Relaxed structures from a DFT study of interstitial C near the interface of SiO2 on the polar faces of 4H-SiC

They can include metastable forms and reference structures, such as a clean host or a free molecule. Learned potentials proposed many of the starting structures, and made any amorphous part.

A periodic cell (C92H8O63Si120, net moment 2 μB), relaxed in r2SCAN:
283
Lattice="11.0972 0 0 -0.4268 11.089 0 -0.8096 0.6209 25.9901" pbc="T T T"
C 4.061 4.617 0.495
C 4.928 1.617 0.629
C 3.169 7.605 0.61
C 10.847 0.091 0.744
C 7.96 1.021 0.718
C 1.883 2.363 0.742
C 0.969 5.283 0.713
C 6.159 6.842 0.68
C 8.274 9.006 0.684
C 2.313 10.54 0.737
C 10.011 3.032 0.769
C 7.032 3.87 0.759
C 9.18 6.047 0.8
C 0.177 8.268 0.783
C 5.302 9.795 0.763
Si 3.623 2.88 1.218
Si 2.752 5.835 1.155
Si 6.595 2.156 1.327
Si 5.739 5.111 1.279
Si 7.852 7.301 1.338
Si 4.878 8.063 1.311
Si 1.889 8.797 1.319
Si 7.032 10.3 1.251
Si 4.031 11.022 1.339
Si 1.455 0.641 1.359
Si 0.602 3.559 1.367
Si 8.736 4.298 1.375
Si -0.229 6.565 1.421
Si 9.98 9.479 1.361
Si 9.631 1.344 1.477
C 3.617 2.88 3.144
C 2.748 5.823 3.109
C 1.463 0.648 3.24
C 6.595 2.131 3.214
C 0.615 3.589 3.247
C 8.734 4.338 3.249
C 5.73 5.091 3.179
C 7.874 7.299 3.223
C 4.881 8.045 3.193
C 1.896 8.782 3.206
C 9.997 9.501 3.245
C 7.035 10.29 3.172
C 4.032 11.012 3.218
C 9.601 1.367 3.313
C -0.226 6.551 3.276
Si 6.172 0.407 3.834
Si 3.18 1.158 3.831
Si 5.309 3.367 3.821
Si 2.335 4.107 3.803
Si 7.437 5.574 3.846
Si 4.448 6.316 3.808
Si 1.493 7.05 3.835
Si 6.59 8.551 3.823
Si 3.601 9.271 3.826
Si 0.208 1.876 3.909
Si 8.301 2.614 3.871
Si 10.443 4.823 3.882
Si 9.579 7.785 3.879
Si 0.617 10.007 3.864
Si 8.724 10.732 3.886
C 6.169 0.395 5.724
C 3.181 1.151 5.73
C 5.314 3.362 5.721
C 2.336 4.108 5.713
C 7.441 5.577 5.742
C 4.454 6.313 5.716
C 1.488 7.048 5.732
C 6.588 8.547 5.728
C 3.598 9.25 5.704
C 0.199 1.879 5.788
C 8.304 2.616 5.75
C 10.442 4.829 5.764
C 9.583 7.791 5.764
C 0.621 10.012 5.764
C 8.723 10.74 5.771
Si 6.596 2.122 6.342
Si 4.025 10.963 6.308
Si 1.483 0.655 6.396
Si 9.576 1.38 6.388
Si 3.607 2.881 6.352
Si 0.64 3.61 6.382
Si 8.728 4.343 6.371
Si 5.729 5.086 6.36
Si 2.76 5.822 6.373
Si -0.219 6.559 6.366
Si 7.863 7.311 6.361
Si 4.881 8.036 6.353
Si 1.903 8.77 6.369
Si 10.009 9.517 6.394
Si 7.012 10.265 6.388
C 6.587 2.118 8.22
C 3.618 2.875 8.249
C -0.216 6.566 8.245
C 7.862 7.323 8.242
C 4.012 10.918 8.157
C 1.483 0.665 8.295
C 9.569 1.384 8.269
C 0.653 3.612 8.268
C 8.732 4.343 8.252
C 5.729 5.089 8.254
C 2.759 5.82 8.276
C 4.885 8.029 8.252
C 1.897 8.768 8.261
C 10.01 9.53 8.282
C 7.011 10.276 8.29
Si 4.867 1.546 8.708
Si 9.162 6.104 8.834
Si 7.854 0.922 8.935
Si 1.938 2.394 8.943
Si 10.044 3.099 8.863
Si 6.995 3.837 8.853
Si 4.035 4.59 8.929
Si 1.053 5.336 8.915
Si 6.166 6.81 8.892
Si 3.184 7.548 8.911
Si 0.191 8.287 8.898
Si 8.295 9.044 8.908
Si 5.304 9.749 8.893
Si 2.323 10.492 8.886
Si -0.663 11.264 8.915
C 4.786 1.19 10.451
C 10.064 3.105 10.731
C 7.042 3.896 10.711
C 9.174 6.139 10.688
C 4.021 4.693 10.849
C 1.049 5.354 10.832
C 6.18 6.814 10.794
C 3.181 7.586 10.825
C 0.176 8.291 10.792
C 8.296 9.063 10.805
C 5.331 9.697 10.812
C 2.272 10.47 10.786
C -0.659 11.289 10.811
C 7.859 0.955 10.871
C 1.95 2.431 10.873
Si 8.77 4.388 11.139
Si 1.493 0.684 11.423
C 5.002 2.144 11.414
Si 5.782 5.1 11.417
Si -0.257 6.574 11.412
Si 7.886 7.313 11.4
Si 1.864 8.783 11.426
Si 10.014 9.555 11.407
Si 3.98 10.809 11.44
Si 9.601 1.437 11.48
Si 0.612 3.636 11.483
Si 2.745 5.893 11.478
Si 4.91 8.017 11.471
Si 7.008 10.288 11.456
Si 6.774 2.302 11.653
Si 3.524 3.104 11.706
C 8.758 4.352 12.871
C 1.494 0.696 13.282
C 5.823 5.094 13.31
C -0.276 6.564 13.315
C 7.907 7.29 13.298
C 1.879 8.82 13.304
C 10.021 9.579 13.279
C 7.025 10.294 13.346
C 0.571 3.655 13.44
C 2.773 5.891 13.397
C 4.921 8.064 13.417
C 4.033 11.006 13.367
C 9.611 1.472 13.467
C 6.711 2.221 13.565
C 3.546 3.005 13.639
Si 7.655 5.463 13.833
Si 10.218 4.834 13.885
Si 1.42 7.11 13.928
Si 9.6 7.839 13.866
Si 0.621 10.067 13.903
Si 6.184 0.444 13.993
Si 3.174 1.169 13.985
Si 0.249 1.896 14.014
Si 8.421 2.918 13.998
Si 4.549 6.318 13.954
Si 6.663 8.541 13.978
Si 3.561 9.235 14.041
Si 8.737 10.796 13.953
Si 5.37 3.448 14.066
Si 2.213 4.253 14.143
C 8.782 4.478 15.203
H 1.248 7.201 15.373
O 9.537 7.967 15.499
O 5.999 0.39 15.607
O 2.985 0.979 15.614
O 4.769 6.204 15.588
O 6.983 8.573 15.614
O 0.655 10.227 15.553
O 8.727 10.534 15.586
O 0.468 1.69 15.675
O 5.55 3.689 15.69
O 1.88 4.576 15.734
O 3.327 8.965 15.659
Si 1.543 0.552 16.242
Si 8.479 9.021 16.152
H 8.777 4.547 16.287
Si 5.161 4.979 16.585
H 10.413 1.801 17.113
O 2.415 6.805 17.15
Si 3.083 8.285 17.129
Si 6.207 0.745 17.157
Si 2.353 5.192 17.161
O 7.443 1.778 17.294
O 3.835 4.609 17.432
O 6.226 5.372 17.728
O 8.735 8.965 17.721
O 1.638 0.449 17.847
O 4.88 1.463 17.767
O 4.55 8.195 17.788
O 6.086 10.419 17.898
O 10.008 1.567 17.96
O 2.116 9.165 18.082
Si 8.583 2.163 18.378
O 1.477 4.63 18.398
O 8.67 3.786 18.523
O 8.922 6.485 18.709
Si 5.569 9.082 18.659
Si 8.374 7.994 18.958
Si 1.471 10.362 18.96
O 6.765 8.085 19.091
Si 4.551 2.231 19.16
O 2.987 2.619 19.281
Si 5.862 5.069 19.317
O 5.481 3.504 19.418
Si 8.68 5.083 19.498
O 0.054 10.027 19.648
Si 1.877 3.71 19.687
O 8.139 1.45 19.765
H 4.807 5.937 19.832
O 4.809 9.569 19.983
O 0.528 2.988 20.221
O 7.22 5.243 20.184
O 2.479 10.711 20.201
O 4.958 1.184 20.314
O 9.048 8.586 20.287
O 9.801 4.868 20.635
Si 4.037 10.786 20.688
Si 10.086 9.7 20.819
O 2.439 4.637 20.921
Si 8.653 1.169 21.267
Si -0.529 3.603 21.301
O 9.245 10.994 21.305
O 9.498 2.483 21.72
O 1.043 6.698 21.752
O -0.231 9.034 22.075
O 7.34 0.927 22.203
Si 1.636 5.25 22.196
O 4.508 10.671 22.233
O 0.387 4.226 22.509
Si 0.184 7.64 22.753
Si 5.62 11.52 23.069
O 9.954 6.797 23.194
O 2.51 5.522 23.529
O 5.227 1.572 23.833
O 1.13 7.912 24.044
O 8.831 4.447 24.085
O 4.08 3.689 24.202
O 2.618 1.564 24.347
O 9.77 2.019 24.302
O 5.077 5.97 24.297
O 3.933 8.162 24.253
O 6.673 8.232 24.257
O 2.39 10.099 24.319
O 8.706 10.36 24.315
O 6.16 10.642 24.299
O -0.003 11.218 24.314
Si 9.584 5.867 24.458
Si 3.672 5.166 24.604
Si 4.066 2.195 24.738
Si 5.321 7.494 24.803
Si 2.44 8.544 24.752
Si 7.314 9.653 24.821
Si 1.497 11.3 24.885
Si 9.631 11.609 24.87
Si 8.8 3.107 25.03
O 7.451 2.12 25.309
O -0.1 5.653 25.272
O 8.539 6.748 25.341
H 0.991 2.997 25.636
H 6.257 4.483 25.654
H -0.66 8.839 25.678
H 4.462 10.426 25.66

A periodic cell (C92H8O63Si120, charge -1, net moment 1 μB), relaxed in r2SCAN:
283
Lattice="11.0972 0 0 -0.4268 11.089 0 -0.8096 0.6209 25.9901" pbc="T T T"
C 4.065 4.637 0.48
C 4.931 1.636 0.614
C 3.175 7.626 0.601
C 10.853 0.105 0.73
C 7.965 1.038 0.701
C 1.885 2.381 0.724
C 7.037 3.891 0.74
C 0.974 5.301 0.703
C 6.164 6.863 0.668
C 8.282 9.022 0.675
C 2.318 10.558 0.723
C 10.015 3.05 0.753
C 9.187 6.067 0.785
C 0.184 8.286 0.774
C 5.307 9.813 0.75
Si 2.757 5.856 1.147
Si 3.624 2.899 1.204
Si 7.038 10.317 1.241
Si 1.46 0.659 1.348
Si 6.6 2.175 1.31
Si 5.744 5.132 1.266
Si 7.858 7.32 1.332
Si 4.883 8.083 1.306
Si 1.895 8.816 1.315
Si 4.035 11.04 1.327
Si 0.605 3.577 1.355
Si 8.74 4.32 1.357
Si -0.223 6.584 1.414
Si 9.987 9.496 1.356
Si 9.638 1.359 1.461
C 3.619 2.901 3.122
C 2.754 5.848 3.094
C 1.469 0.666 3.224
C 6.603 2.152 3.191
C 0.617 3.608 3.228
C 8.741 4.365 3.223
C 5.734 5.116 3.16
C 7.879 7.319 3.212
C 4.886 8.068 3.185
C 1.903 8.804 3.199
C 10.004 9.52 3.236
C 7.042 10.307 3.156
C 4.037 11.032 3.2
C 9.613 1.381 3.29
C -0.219 6.573 3.265
Si 6.178 0.424 3.816
Si 3.185 1.177 3.815
Si 8.321 2.637 3.837
Si 5.313 3.392 3.797
Si 2.335 4.133 3.783
Si 7.442 5.594 3.836
Si 4.452 6.34 3.804
Si 1.499 7.073 3.834
Si 6.595 8.571 3.82
Si 3.608 9.296 3.826
Si 0.216 1.894 3.897
Si 10.448 4.845 3.871
Si 9.584 7.804 3.875
Si 0.623 10.026 3.861
Si 8.729 10.751 3.879
C 6.178 0.415 5.695
C 3.184 1.172 5.706
C 8.341 2.644 5.693
C 5.316 3.387 5.683
C 2.331 4.142 5.679
C 10.447 4.855 5.748
C 7.444 5.596 5.728
C 4.458 6.342 5.71
C 1.495 7.075 5.731
C 6.593 8.567 5.721
C 3.606 9.282 5.705
C 0.21 1.897 5.772
C 9.586 7.809 5.757
C 0.625 10.031 5.757
C 8.727 10.758 5.761
Si 6.636 2.156 6.265
Si 3.596 2.912 6.306
Si 5.73 5.105 6.35
Si 4.035 11 6.308
Si 1.492 0.671 6.392
Si 9.587 1.4 6.375
Si 0.643 3.632 6.368
Si 8.736 4.362 6.358
Si 2.765 5.844 6.372
Si -0.213 6.58 6.366
Si 7.865 7.328 6.36
Si 4.886 8.067 6.364
Si 1.912 8.798 6.379
Si 10.012 9.535 6.394
Si 7.013 10.286 6.387
C 6.657 2.16 8.08
C 3.582 2.91 8.171
C 0.649 3.63 8.248
C 8.737 4.361 8.236
C 5.723 5.106 8.239
C -0.211 6.585 8.242
C 7.86 7.334 8.236
C 4.021 10.987 8.167
C 1.488 0.672 8.287
C 9.581 1.395 8.25
C 2.765 5.836 8.276
C 4.887 8.073 8.265
C 1.913 8.8 8.272
C 10.011 9.54 8.278
C 7.007 10.292 8.285
Si 4.918 1.666 8.575
Si 6.992 3.842 8.826
Si 9.163 6.111 8.831
Si 7.852 0.942 8.921
Si 1.928 2.405 8.918
Si 10.041 3.108 8.854
Si 4.035 4.579 8.921
Si 1.056 5.346 8.91
Si 6.158 6.829 8.895
Si 3.192 7.563 8.919
Si 0.201 8.306 8.902
Si 8.29 9.054 8.908
Si 5.295 9.817 8.931
Si 2.353 10.533 8.91
Si -0.658 11.274 8.913
C 5.333 1.673 10.229
C 10.05 3.096 10.718
C 6.993 3.842 10.697
C 9.162 6.111 10.683
C 1.901 2.418 10.839
C 1.051 5.343 10.823
C 6.158 6.82 10.797
C 3.193 7.558 10.831
C 0.195 8.295 10.794
C 8.293 9.04 10.804
C 2.346 10.517 10.814
C -0.642 11.271 10.808
C 7.934 0.909 10.857
C 4.028 4.57 10.852
C 5.292 9.806 10.859
Si 8.725 4.344 11.13
Si 1.496 0.676 11.425
Si 5.771 5.063 11.41
Si -0.258 6.561 11.404
Si 7.879 7.292 11.397
Si 1.898 8.793 11.432
Si 10.015 9.545 11.404
Si 9.614 1.419 11.478
C 4.747 1.627 11.523
Si 6.61 2.121 11.477
Si 0.595 3.624 11.465
Si 2.764 5.831 11.472
Si 4.9 8.059 11.483
Si 7.024 10.29 11.459
Si 3.511 2.927 11.693
Si 3.981 10.938 11.668
C 8.741 4.326 12.858
C 1.495 0.676 13.295
C 5.817 5.065 13.303
C -0.284 6.536 13.307
C 7.901 7.267 13.298
C 1.878 8.788 13.317
C 10.019 9.557 13.279
C 0.564 3.63 13.43
C 2.774 5.853 13.387
C 4.915 8.035 13.438
C 7.024 10.272 13.354
C 9.61 1.45 13.456
C 6.685 2.174 13.503
C 3.541 2.959 13.636
C 4.007 10.907 13.567
Si 7.645 5.432 13.825
Si 10.201 4.8 13.872
Si 4.549 6.28 13.948
Si 1.415 7.071 13.915
Si 9.596 7.814 13.86
Si 0.62 10.043 13.906
Si 8.734 10.779 13.947
Si 6.183 0.42 14.025
Si 3.168 1.137 14.043
Si 0.235 1.874 14.012
Si 8.38 2.876 13.955
Si 5.37 3.397 14.026
Si 6.66 8.519 13.98
Si 2.218 4.211 14.122
Si 3.548 9.176 14.111
C 8.768 4.445 15.186
H 1.258 7.141 15.366
O 9.538 7.945 15.498
O 4.747 6.152 15.591
O 6.985 8.553 15.621
O 0.657 10.205 15.56
O 8.738 10.515 15.586
O 2.946 1.01 15.676
O 0.425 1.66 15.684
O 5.547 3.636 15.664
O 1.888 4.533 15.722
O 3.288 8.865 15.714
O 5.653 11.459 15.65
Si 8.483 9.003 16.145
Si 1.509 0.536 16.259
H 8.766 4.515 16.271
Si 5.155 4.914 16.565
H 10.393 1.767 17.091
Si 6.218 0.733 17.191
Si 2.353 5.122 17.156
O 2.399 6.735 17.21
Si 3.057 8.216 17.182
O 7.437 1.779 17.348
O 3.837 4.541 17.433
O 6.221 5.31 17.714
O 8.733 8.953 17.721
O 4.879 1.454 17.778
O 4.529 8.158 17.841
O 1.189 11.499 17.865
O 10.018 1.562 17.961
O 6.064 10.407 17.955
O 2.088 9.106 18.129
Si 8.601 2.162 18.394
O 1.467 4.548 18.385
O 8.698 3.784 18.54
O 8.932 6.487 18.731
Si 5.556 9.055 18.69
Si 8.372 7.993 18.963
Si 1.461 10.332 18.975
O 6.763 8.062 19.101
Si 4.548 2.205 19.176
O 2.98 2.571 19.325
Si 5.856 5.042 19.305
O 5.465 3.483 19.459
Si 8.682 5.08 19.508
Si 1.868 3.67 19.695
O 0.042 10.02 19.67
O 8.165 1.452 19.786
H 4.808 5.924 19.808
O 4.807 9.523 20.032
O 7.213 5.228 20.175
O 2.477 10.685 20.213
O 4.97 1.146 20.316
O 0.516 2.967 20.251
O 9.028 8.599 20.299
O 9.796 4.87 20.656
Si 4.034 10.757 20.704
Si 10.074 9.701 20.836
O 2.427 4.628 20.91
Si 8.658 1.173 21.289
Si -0.534 3.605 21.321
O 9.248 10.999 21.338
O 1.047 6.703 21.742
O 9.49 2.491 21.751
O -0.236 9.036 22.087
O 7.336 0.929 22.209
Si 1.638 5.254 22.185
O 4.5 10.666 22.255
O 0.39 4.235 22.52
Si 0.191 7.641 22.749
Si 5.615 11.526 23.073
O 9.959 6.799 23.181
O 2.52 5.536 23.512
O 5.226 1.588 23.825
O 1.14 7.914 24.037
O 8.832 4.463 24.073
O 4.085 3.706 24.189
O 3.937 8.179 24.242
O 6.677 8.252 24.243
O 2.621 1.578 24.332
O 9.781 2.036 24.299
O 5.082 5.99 24.283
O 2.386 10.111 24.303
O 8.707 10.378 24.302
O 6.16 10.658 24.308
O 0 11.232 24.299
Si 9.588 5.88 24.45
Si 3.678 5.184 24.593
Si 4.065 2.213 24.728
Si 2.444 8.559 24.746
Si 5.325 7.514 24.793
Si 7.32 9.669 24.816
Si 1.499 11.315 24.874
Si 9.636 11.623 24.861
Si 8.805 3.123 25.02
O 7.456 2.137 25.29
O -0.096 5.67 25.261
O 8.546 6.772 25.325
H 0.99 3.013 25.619
H 6.26 4.505 25.635
H 4.465 10.44 25.649
H -0.651 8.859 25.669

A periodic cell (C92H8O63Si120, charge -2), relaxed in r2SCAN:
283
Lattice="11.0972 0 0 -0.4268 11.089 0 -0.8096 0.6209 25.9901" pbc="T T T"
C 4.065 4.636 0.477
C 4.932 1.634 0.61
C 3.176 7.625 0.596
C 10.853 0.103 0.73
C 7.966 1.034 0.7
C 1.886 2.379 0.72
C 7.038 3.888 0.737
C 0.975 5.299 0.701
C 6.166 6.86 0.665
C 8.283 9.019 0.673
C 5.31 9.81 0.746
C 2.319 10.556 0.719
C 10.014 3.048 0.75
C 9.187 6.063 0.788
C 0.184 8.282 0.772
Si 2.757 5.856 1.147
Si 3.625 2.897 1.206
Si 7.04 10.313 1.245
Si 1.46 0.657 1.349
Si 6.603 2.172 1.31
Si 5.745 5.129 1.268
Si 7.859 7.316 1.335
Si 4.885 8.081 1.308
Si 1.895 8.815 1.315
Si 4.038 11.037 1.326
Si 0.604 3.574 1.354
Si 8.74 4.316 1.364
Si -0.222 6.581 1.417
Si 9.988 9.493 1.359
Si 9.637 1.358 1.466
C 3.62 2.9 3.117
C 2.754 5.851 3.084
C 1.469 0.664 3.219
C 6.606 2.147 3.185
C 0.612 3.605 3.22
C 8.74 4.359 3.227
C 5.736 5.113 3.156
C 7.881 7.315 3.212
C 4.888 8.063 3.181
C 1.904 8.802 3.194
C 10.006 9.517 3.236
C 7.045 10.303 3.155
C 4.041 11.027 3.192
C 9.613 1.38 3.294
C -0.219 6.569 3.266
Si 6.181 0.422 3.818
Si 3.187 1.169 3.813
Si 5.32 3.386 3.798
Si 2.329 4.138 3.772
Si 7.442 5.59 3.842
Si 4.453 6.334 3.806
Si 1.5 7.073 3.839
Si 6.596 8.566 3.823
Si 3.609 9.291 3.827
Si 0.219 1.893 3.902
Si 8.316 2.632 3.853
Si 10.447 4.841 3.88
Si 9.586 7.801 3.88
Si 0.626 10.025 3.866
Si 8.733 10.748 3.883
C 2.316 4.155 5.646
C 6.186 0.408 5.691
C 3.191 1.163 5.691
C 8.33 2.636 5.712
C 5.326 3.378 5.675
C 7.445 5.591 5.729
C 4.46 6.332 5.708
C 1.495 7.078 5.731
C 6.595 8.561 5.719
C 3.608 9.273 5.697
C 0.215 1.896 5.774
C 10.444 4.85 5.755
C 9.589 7.807 5.758
C 0.631 10.031 5.756
C 8.733 10.754 5.76
Si 6.623 2.137 6.3
Si 3.582 2.926 6.264
Si 4.046 10.99 6.308
Si 1.504 0.673 6.4
Si 9.593 1.398 6.382
Si 0.648 3.631 6.381
Si 8.731 4.356 6.374
Si 5.731 5.092 6.357
Si 2.763 5.84 6.377
Si -0.211 6.576 6.375
Si 7.868 7.322 6.364
Si 4.886 8.057 6.364
Si 1.918 8.8 6.39
Si 10.02 9.534 6.398
Si 7.019 10.279 6.387
C 6.635 2.117 8.137
C 3.554 2.954 8.064
C 8.723 4.348 8.249
C 5.732 5.09 8.242
C -0.209 6.585 8.248
C 7.864 7.327 8.237
C 4.061 10.972 8.151
C 1.508 0.673 8.289
C 9.591 1.393 8.254
C 0.656 3.624 8.258
C 2.765 5.84 8.274
C 4.892 8.055 8.26
C 1.925 8.816 8.28
C 10.022 9.54 8.278
C 7.025 10.277 8.28
Si 4.852 1.685 8.585
Si 9.162 6.102 8.835
Si 7.869 0.927 8.907
Si 1.985 2.396 8.941
Si 10.05 3.113 8.858
Si 6.966 3.811 8.859
Si 4.04 4.555 8.92
Si 1.062 5.34 8.917
Si 6.162 6.812 8.895
Si 3.188 7.563 8.92
Si 0.216 8.311 8.904
Si 8.303 9.047 8.907
Si 5.306 9.793 8.908
Si 2.393 10.57 8.936
Si -0.638 11.276 8.913
C 4.469 1.971 10.181
C 10.034 3.107 10.723
C 6.968 3.811 10.726
C 9.154 6.112 10.689
C 7.887 0.928 10.836
C 1.043 5.354 10.833
C 6.166 6.814 10.796
C 3.184 7.58 10.832
C 0.198 8.307 10.798
C 8.297 9.047 10.803
C 5.304 9.777 10.832
C 2.363 10.543 10.841
C -0.649 11.278 10.808
C 1.856 2.44 10.868
C 4.014 4.652 10.851
Si 8.709 4.343 11.137
Si 1.498 0.703 11.433
Si 5.747 5.069 11.414
Si -0.259 6.569 11.405
Si 7.876 7.298 11.396
Si 1.904 8.817 11.44
Si 10.018 9.553 11.403
Si 7.011 10.288 11.445
Si 9.598 1.43 11.457
C 4.963 1.567 11.492
Si 3.607 2.892 11.468
Si 0.583 3.635 11.488
Si 2.755 5.857 11.485
Si 4.898 8.051 11.47
Si 6.661 2.148 11.634
Si 4.038 10.94 11.658
C 8.735 4.334 12.87
C 1.491 0.686 13.303
C 5.809 5.071 13.313
C -0.29 6.547 13.312
C 7.897 7.274 13.299
C 1.872 8.794 13.327
C 10.017 9.566 13.281
C 7.021 10.277 13.346
C 0.552 3.645 13.449
C 2.762 5.868 13.401
C 4.911 8.04 13.432
C 9.599 1.456 13.452
C 6.688 2.182 13.569
C 3.547 2.964 13.614
C 4.009 10.909 13.57
Si 7.633 5.44 13.829
Si 10.199 4.814 13.881
Si 4.537 6.287 13.948
Si 1.409 7.078 13.927
Si 9.592 7.823 13.859
Si 0.622 10.053 13.907
Si 8.73 10.785 13.941
Si 6.175 0.409 14.037
Si 3.176 1.165 14.024
Si 0.233 1.884 14.008
Si 8.387 2.892 13.979
Si 5.335 3.406 14.033
Si 6.652 8.523 13.972
Si 2.234 4.201 14.11
Si 3.546 9.186 14.106
C 8.762 4.461 15.197
H 1.236 7.155 15.377
O 9.529 7.954 15.5
O 4.739 6.169 15.598
O 6.973 8.561 15.618
O 0.653 10.209 15.566
O 8.725 10.523 15.585
O 2.947 1.017 15.668
O 0.412 1.662 15.687
O 5.545 3.652 15.676
O 1.886 4.543 15.723
O 3.291 8.865 15.716
O 5.661 11.43 15.666
Si 8.471 9.011 16.138
Si 1.512 0.545 16.246
H 8.759 4.533 16.282
Si 5.147 4.929 16.566
H 10.398 1.759 17.084
Si 2.349 5.128 17.15
Si 6.216 0.731 17.197
O 2.394 6.741 17.228
Si 3.056 8.219 17.179
O 7.434 1.78 17.352
O 3.835 4.557 17.448
O 6.215 5.326 17.722
O 8.715 8.96 17.718
O 4.877 1.459 17.778
O 4.527 8.163 17.848
O 1.19 11.51 17.86
O 10.02 1.574 17.96
O 6.062 10.417 17.985
O 2.093 9.115 18.133
Si 8.601 2.167 18.39
O 1.464 4.552 18.386
O 8.692 3.788 18.544
O 8.925 6.492 18.735
Si 5.548 9.057 18.701
Si 8.364 8 18.96
Si 1.462 10.344 18.966
O 6.757 8.066 19.117
Si 4.547 2.21 19.173
O 2.98 2.575 19.331
Si 5.849 5.048 19.306
O 5.464 3.488 19.463
Si 8.675 5.085 19.51
Si 1.867 3.677 19.691
O 0.044 10.029 19.669
O 8.17 1.458 19.786
H 4.803 5.926 19.824
O 4.795 9.519 20.045
O 7.207 5.232 20.18
O 2.473 10.699 20.212
O 4.972 1.149 20.313
O 0.515 2.972 20.252
O 9.028 8.607 20.294
O 9.791 4.874 20.657
Si 4.029 10.764 20.704
Si 10.076 9.706 20.831
O 2.425 4.632 20.911
Si 8.659 1.177 21.288
Si -0.536 3.61 21.32
O 9.251 11.003 21.337
O 1.042 6.704 21.74
O 9.491 2.495 21.752
O -0.238 9.036 22.083
O 7.335 0.932 22.206
Si 1.638 5.257 22.186
O 4.494 10.678 22.256
O 0.388 4.239 22.52
Si 0.188 7.642 22.749
Si 5.615 11.531 23.073
O 9.956 6.801 23.181
O 2.521 5.541 23.51
O 5.232 1.596 23.825
O 1.14 7.916 24.033
O 8.835 4.458 24.069
O 4.075 3.705 24.182
O 3.938 8.178 24.238
O 6.676 8.252 24.24
O 2.624 1.573 24.325
O 9.784 2.034 24.297
O 5.081 5.989 24.278
O 2.385 10.11 24.297
O 8.707 10.378 24.3
O 6.162 10.657 24.301
O 0 11.231 24.297
Si 9.586 5.877 24.451
Si 3.676 5.184 24.594
Si 4.065 2.214 24.729
Si 2.445 8.559 24.746
Si 5.325 7.512 24.794
Si 7.32 9.668 24.818
Si 1.5 11.313 24.874
Si 9.637 11.622 24.864
Si 8.806 3.12 25.021
O 7.46 2.13 25.287
O -0.096 5.672 25.257
O 8.54 6.763 25.325
H 0.992 3.011 25.615
H 6.265 4.504 25.633
H 4.472 10.435 25.645
H -0.654 8.855 25.667
